Relaxed surfaces of V2Mo2C3 (I4/mmm)

Miller indices refer to the conventional cell with roughly a = 4.2 Å, c = 8.4 Å. A slab's termination, or an adsorbate's site, needn't be the most stable one. Unless it was free, the lattice is the bulk crystal's, which may come from another functional.

A (100) slab (15 C, 10 Mo and 10 V atoms), relaxed in r2SCAN:
35
Lattice="4.1981 0 0 0 8.438 0 0 0 22.9762" pbc="T T F"
C 2.099 2.065 7.161
C 0 4.219 7.172
C 2.099 6.373 7.161
Mo 2.099 0 7.4
Mo 2.099 4.219 7.39
V 0 2.258 7.462
V 0 6.18 7.462
Mo 0 0 9.269
C 2.099 0 9.385
V 2.099 2.039 9.433
C 0 2.116 9.402
Mo 0 4.219 9.368
C 0 6.322 9.402
V 2.099 6.399 9.433
Mo 2.099 0 11.488
C 2.099 2.095 11.488
V 0 2.228 11.488
C 0 4.219 11.488
Mo 2.099 4.219 11.488
V 0 6.21 11.488
C 2.099 6.343 11.488
V 2.099 2.039 13.543
V 2.099 6.399 13.543
C 2.099 0 13.591
C 0 2.116 13.575
Mo 0 4.219 13.608
C 0 6.322 13.575
Mo 0 0 13.707
V 0 2.258 15.515
V 0 6.18 15.515
Mo 2.099 0 15.576
Mo 2.099 4.219 15.586
C 2.099 2.065 15.816
C 0 4.219 15.804
C 2.099 6.373 15.816

A (001) slab (12 C, 8 Mo and 8 V atoms), relaxed in r2SCAN with the first 14 atoms held:
28
Lattice="4.1981 0 0 0 4.1981 0 0 0 29.469" pbc="T T F"
C 0 0 11.509
Mo 2.099 0 11.509
Mo 0 2.099 11.509
V 0 0 13.496
C 2.099 0 13.619
C 0 2.099 13.619
V 2.099 2.099 13.741
Mo 2.099 0 15.728
Mo 0 2.099 15.728
C 2.099 2.099 15.728
V 2.099 2.099 17.715
C 2.099 0 17.838
C 0 2.099 17.838
V 0 0 17.96
C 2.099 2.099 7.124
Mo 2.099 0 7.445
Mo 0 2.099 7.445
V 2.099 2.099 9.34
C 2.099 0 9.374
C 0 2.099 9.374
V 0 0 9.541
C 0 0 19.96
Mo 2.099 0 19.962
Mo 0 2.099 19.962
V 0 0 21.918
V 2.099 2.099 21.907
C 2.099 0 22.12
C 0 2.099 22.12
